Relaxed structures from a DFT study of these cases:
- a (110) superlattice of rutile TiO2 and SnO2; 2 and 2 cation planes in turn, stress-free
- rutile SnO2; stress-free

They can include metastable forms, forms that only their symmetry keeps from distorting, and reference structures, such as a clean host or a free molecule. Many lattices were held, and may come from another functional. Learned potentials proposed many of the starting structures, and made any amorphous part.

A crystal, started in the rutile structure (SnTiO4), loosely relaxed in PBEsol with the lattice free:
{"group": "Pma2", "cell": {"a": 6.653, "b": 13.224, "c": 3.105}, "sites": [["O", "2c", 0.25, 0.2685, 0.983], ["O", "2c", 0.25, 0.4716, 0.9817], ["O", "2c", 0.25, 0.7858, 0.9764], ["O", "2c", 0.25, 0.9745, 0.9786], ["O", "4d", 0.0522, 0.121, 0.4791], ["O", "4d", 0.0545, 0.6286, 0.4803], ["Sn", "2c", 0.25, 0.3704, 0.4827], ["Sn", "2c", 0.25, 0.6285, 0.9804], ["Ti", "2c", 0.25, 0.1215, 0.0665], ["Ti", "2c", 0.25, 0.8803, 0.5365]]}

A crystal, started in the rutile structure (SnTiO4), relaxed in PBEsol with the lattice free:
{"group": "P-1", "cell": {"a": 3.085, "b": 6.726, "c": 13.188, "alpha": 90.09, "beta": 90.0, "gamma": 90.42}, "sites": [["O", "2i", 0.0015, 0.4459, 0.6303], ["O", "2i", 0.0022, 0.946, 0.3714], ["O", "2i", 0.0086, 0.5632, 0.8795], ["O", "2i", 0.0137, 0.0544, 0.1204], ["O", "2i", 0.497, 0.2457, 0.7875], ["O", "2i", 0.4973, 0.2471, 0.9735], ["O", "2i", 0.4988, 0.2492, 0.2678], ["O", "2i", 0.4994, 0.2515, 0.472], ["Sn", "2i", 0.001, 0.7501, 0.6296], ["Sn", "2i", 0.4995, 0.2501, 0.6298], ["Ti", "2i", 0.0054, 0.7846, 0.1203], ["Ti", "2i", 0.462, 0.2734, 0.1197]]}

A crystal, started in the rutile structure (SnTiO4), relaxed in r2SCAN+rVV10 with the lattice free:
{"group": "P-1", "cell": {"a": 3.084, "b": 6.681, "c": 13.155, "alpha": 90.08, "beta": 90.0, "gamma": 90.29}, "sites": [["O", "2i", 0.001, 0.4461, 0.6298], ["O", "2i", 0.0016, 0.9463, 0.3718], ["O", "2i", 0.0058, 0.5604, 0.8791], ["O", "2i", 0.0091, 0.0551, 0.1208], ["O", "2i", 0.4979, 0.2459, 0.7865], ["O", "2i", 0.498, 0.2474, 0.9735], ["O", "2i", 0.4992, 0.2494, 0.2685], ["O", "2i", 0.4996, 0.2514, 0.4722], ["Sn", "2i", 0.0007, 0.75, 0.6293], ["Sn", "2i", 0.4997, 0.25, 0.6293], ["Ti", "2i", 0.0037, 0.782, 0.1206], ["Ti", "2i", 0.4692, 0.2728, 0.1202]]}

A crystal, started in the rutile structure (SnTiO4), relaxed in LDA with the lattice free:
{"group": "P-1", "cell": {"a": 3.063, "b": 6.643, "c": 13.077, "alpha": 90.11, "beta": 90.01, "gamma": 90.34}, "sites": [["O", "2i", 0.0013, 0.4462, 0.6304], ["O", "2i", 0.0018, 0.9464, 0.3717], ["O", "2i", 0.0076, 0.5596, 0.8795], ["O", "2i", 0.0098, 0.056, 0.1203], ["O", "2i", 0.4983, 0.2452, 0.7872], ["O", "2i", 0.4987, 0.2474, 0.9734], ["O", "2i", 0.4993, 0.2493, 0.2677], ["O", "2i", 0.4996, 0.2518, 0.4723], ["Sn", "2i", 0.0007, 0.75, 0.6295], ["Sn", "2i", 0.4997, 0.2501, 0.6298], ["Ti", "2i", 0.0022, 0.7818, 0.1201], ["Ti", "2i", 0.4663, 0.2731, 0.1199]]}
